Relaxed structures: R-3m B6As(01-12) on P63/mmc LiO(0001)

1 cell of B6As(01-12) on 4 of LiO(0001), with [01-1-1] along [01-10]; the film is strained by +1.2% and +1.1% in the plane and −0.4% along its normal. The learned potential PET-MAD placed the film on the substrate, for up to three pairs of terminations. DFT then relaxed up to 6 Å on each side of the interface, with the rest of the substrate held and the rest of the film rigid, and the same atoms of each slab alone.

The interface (10 As, 60 B, 40 Li and 40 O atoms), relaxed in r2SCAN+rVV10:
150
Lattice="-4.6507 -2.6851 0 3.1004 -5.3701 0 0 0 51.2" pbc="T T F"
Li 1.52 -2.706 6.663
Li -0.031 -0.021 6.663
O -1.592 -6.294 7.238
O -3.142 -3.608 7.238
O 0.068 -3.545 7.394
O -1.482 -0.86 7.394
Li 0.094 -7.104 7.924
Li -1.456 -4.419 7.924
Li 1.468 -4.525 8.145
Li -0.083 -1.84 8.145
O -1.576 -6.279 8.765
O -3.126 -3.594 8.765
O 0.017 -3.571 8.92
O -1.533 -0.886 8.92
Li -3.091 -5.366 9.938
Li -4.641 -2.681 9.938
Li -0.013 -5.377 9.954
Li -1.563 -2.692 9.954
O -1.55 -4.475 11.058
O 1.55 -4.475 11.058
O -3.1 -1.79 11.058
O 0 -1.79 11.058
Li -1.55 -6.265 11.828
Li -3.1 -3.58 11.828
Li 0 -3.58 11.828
Li -1.55 -0.895 11.828
O -1.55 -4.475 12.598
O 1.55 -4.475 12.598
O -3.1 -1.79 12.598
O 0 -1.79 12.598
Li 0 -5.37 13.719
Li -1.55 -2.685 13.719
Li 1.55 -2.685 13.719
Li 0 0 13.719
O -1.55 -6.265 14.839
O -3.1 -3.58 14.839
O 0 -3.58 14.839
O -1.55 -0.895 14.839
Li -1.55 -4.475 15.609
Li 1.55 -4.475 15.609
Li -3.1 -1.79 15.609
Li 0 -1.79 15.609
O -1.55 -6.265 16.379
O -3.1 -3.58 16.379
O 0 -3.58 16.379
O -1.55 -0.895 16.379
Li 0 -5.37 17.5
Li -1.55 -2.685 17.5
Li 1.55 -2.685 17.5
Li 0 0 17.5
O -1.55 -4.475 18.621
O 1.55 -4.475 18.621
O -3.1 -1.79 18.621
O 0 -1.79 18.621
Li -1.55 -6.265 19.39
Li -3.1 -3.58 19.39
Li 0 -3.58 19.39
Li -1.55 -0.895 19.39
O -1.513 -4.454 20.132
O 1.549 -4.476 20.141
O -3.105 -1.792 20.136
O -0.002 -1.79 20.141
Li -0.11 -5.42 21.307
Li 3.069 -5.384 21.306
Li -1.647 -2.757 21.306
Li -2.797 -5.197 21.397
O -1.54 -0.892 22.361
O -1.508 -6.173 22.508
O -2.994 -3.595 22.51
Li -3.148 -1.821 22.711
Li 1.934 -4.599 23.562
O 0.326 -3.397 23.641
Li 0.088 -1.403 23.559
Li -2.598 -5.084 23.674
O -1.827 -1.058 23.852
Li -0.478 -5.665 24.213
Li -2.044 -2.956 24.215
O -0.429 -3.83 24.86
O -1.868 -6.448 25.201
O -3.416 -3.768 25.201
B 0.165 -3.488 26.128
B -2.608 -6.171 26.273
B -3.546 -4.548 26.274
As -2.212 -1.281 26.681
B 0.92 -4.679 27.175
B -0.488 -2.239 27.176
B -2.182 -4.844 27.546
B -0.651 -3.959 27.678
B -2.361 -6.565 27.983
B -3.762 -4.138 27.985
As -3.743 -2.164 28.31
B 0.781 -4.258 28.899
B -0.193 -2.571 28.9
B -3.048 -5.345 29.006
B -2.921 -1.691 30.09
B 1.004 -5.48 30.159
B -1.143 -1.768 30.159
As -2.205 -4.862 30.738
B -0.484 -5.84 31.131
B -2.202 -2.887 31.128
B -0.669 -0.387 31.388
B -3.772 -2.185 31.622
B 0.861 -5.052 31.885
B -0.859 -2.103 31.883
As 0.866 -3.075 32.291
B -0.196 -6.169 32.853
B 1.58 -6.246 32.921
B -2.341 -2.46 32.852
B -2.924 -5.275 34.035
B -1.149 -5.352 34.104
B -2.104 -3.69 34.106
As -0.654 -0.388 34.661
B -2.204 -6.469 35.072
B -3.587 -4.051 35.075
B -0.672 -3.968 35.331
B 0.877 -3.081 35.566
B -0.862 -5.685 35.827
B -2.242 -3.263 35.829
As 0.864 -6.657 36.235
B -2.343 -6.042 36.796
B -3.299 -4.38 36.797
B -1.523 -4.458 36.865
B 2.545 -4.587 38.049
B 0.399 -0.878 38.048
B -1.376 -0.801 37.979
As -0.657 -3.969 38.604
B 1.061 -4.948 39.019
B -0.656 -1.995 39.016
B -3.775 -2.18 39.275
B -2.226 -1.292 39.51
B -2.245 -6.844 39.773
B 0.686 -1.211 39.771
As -2.237 -4.869 40.162
B 1.347 -5.274 40.732
B -0.794 -1.571 40.731
B -4.632 -2.675 40.803
B -1.378 -4.377 41.902
B 0.409 -4.461 41.99
B -0.556 -2.79 41.989
As -3.837 -2.218 42.578
B -0.64 -5.62 42.901
B -2.084 -3.116 42.901
B 0.9 -3.065 43.213
B -2.25 -4.88 43.392
B 0.767 -4.849 43.715
B -0.712 -2.286 43.713
As -0.6 -0.351 44.398
B -0.83 -4.989 44.465
B -1.634 -3.594 44.465
B -0.022 -3.596 44.57

The strained slab of R-3m B6As(01-12) alone (10 As and 60 B atoms), relaxed in r2SCAN+rVV10:
70
Lattice="-4.6507 -2.6851 0 3.1004 -5.3701 0 0 0 32" pbc="T T F"
B 0.317 -3.4 6.836
B 1.904 -3.399 6.966
B 1.112 -2.026 6.967
As -2.242 -1.298 7.051
B 0.986 -4.716 7.706
B -0.487 -2.163 7.708
B -2.128 -4.812 8.067
B -0.616 -3.939 8.215
B -2.291 -6.575 8.536
B -3.736 -4.071 8.537
As -3.638 -2.103 8.86
B 0.832 -4.217 9.444
B -0.132 -2.546 9.446
B -3.006 -5.32 9.547
B -2.862 -1.657 10.64
B 1.059 -5.448 10.713
B -1.088 -1.736 10.712
As -2.15 -4.83 11.28
B -0.426 -5.806 11.681
B -2.143 -2.853 11.678
B -0.611 -0.353 11.938
B -3.713 -2.151 12.172
B 0.919 -5.018 12.435
B -0.801 -2.069 12.433
As 0.925 -3.041 12.841
B -0.137 -6.135 13.403
B -2.282 -2.426 13.402
B 1.638 -6.212 13.471
B -2.865 -5.241 14.585
B -1.09 -5.318 14.654
B -2.045 -3.656 14.655
As -0.596 -0.354 15.21
B -2.146 -6.435 15.622
B -3.528 -4.017 15.625
B -0.613 -3.934 15.881
B 0.935 -3.047 16.116
B -0.803 -5.651 16.377
B -2.184 -3.229 16.379
As 0.922 -6.623 16.785
B -2.284 -6.008 17.346
B -3.24 -4.346 17.347
B -1.465 -4.424 17.415
B -1.317 -0.767 18.529
B 2.603 -4.553 18.599
B 0.458 -0.845 18.598
As -0.598 -3.935 19.154
B 1.12 -4.914 19.569
B -0.598 -1.961 19.566
B -3.716 -2.146 19.825
B -2.168 -1.258 20.06
B -2.186 -6.811 20.323
B -3.906 -3.862 20.321
As -2.179 -4.835 20.712
B 1.406 -5.24 21.282
B -0.735 -1.537 21.281
B -4.574 -2.641 21.353
B 0.467 -4.427 22.54
B -1.319 -4.343 22.452
B -0.497 -2.756 22.539
As -3.779 -2.184 23.128
B -0.582 -5.586 23.451
B -2.026 -3.082 23.451
B 0.958 -3.031 23.763
B -2.192 -4.846 23.942
B 0.825 -4.816 24.265
B -0.654 -2.252 24.263
As -0.541 -0.317 24.948
B -0.772 -4.955 25.015
B -1.575 -3.561 25.014
B 0.037 -3.562 25.12
